Relaxed structures from a DFT study of gaseous TaF2; name: tantalum difluoride

They can include metastable forms and fragments. An ion may have rearranged or come apart. Learned potentials proposed many of the starting structures.

The neutral form of TaF2 (2 F and 1 Ta atoms, quartet), relaxed in ωB97X-D3(BJ):
3
pbc="F F F"
Ta -0.001 -0.002 0.001
F 1.77 -0.155 0.645
F -1.769 0.157 -0.646

The cation of TaF2 (2 F and 1 Ta atoms, charge +1, triplet), relaxed in ωB97X-D3(BJ):
3
pbc="F F F"
Ta -0.177 0.115 0.518
F 1.59 -0.197 0.284
F -1.414 0.083 -0.802

The anion of TaF2 (2 F and 1 Ta atoms, charge -1, triplet), relaxed in ωB97X-D3(BJ):
3
pbc="F F F"
Ta 0 0 0
F 1.791 -0.145 0.686
F -1.791 0.145 -0.686
